Relaxed crystal structures

Al2BiP (I-42d), relaxed in r2SCAN:
{"group": "I-42d", "cell": {"a": 5.918, "c": 11.684}, "sites": [["Al", "8d", 0.297, 0.25, 0.125], ["Bi", "4a", 0, 0, 0], ["P", "4b", 0, 0, 0.5]]}

InAl2P3 (Cc), relaxed in r2SCAN:
{"group": "Cc", "cell": {"a": 6.87, "b": 11.917, "c": 6.865, "beta": 109.34}, "sites": [["In", "4a", 0, 0.0863, 0], ["Al", "4a", 0.0002, 0.4172, 1], ["Al", "4a", 0.0007, 0.2535, 0.5006], ["P", "4a", 0.1067, 0.4179, 0.3672], ["P", "4a", 0.1331, 0.2609, 0.869], ["P", "4a", 0.137, 0.093, 0.3906]]}

InAl2P3 (Imm2), relaxed in r2SCAN:
{"group": "Imm2", "cell": {"a": 3.966, "b": 11.907, "c": 5.617}, "sites": [["In", "2a", 0, 0, 0], ["Al", "4d", 0, 0.3311, -0.0008], ["P", "2b", 0, 0.5, 0.2203], ["P", "4d", 0, 0.1755, 0.2629]]}

GaAl4As5 (Imm2), relaxed in r2SCAN:
{"group": "Imm2", "cell": {"a": 4.014, "b": 20.07, "c": 5.674}, "sites": [["Ga", "2a", 0, 0, 0], ["Al", "4d", 0, 0.1999, 0.0008], ["Al", "4d", 0, 0.4001, 0.0004], ["As", "2b", 0, 0.5, 0.7506], ["As", "4d", 0, 0.1, 0.75], ["As", "4d", 0, 0.2999, 0.7507]]}
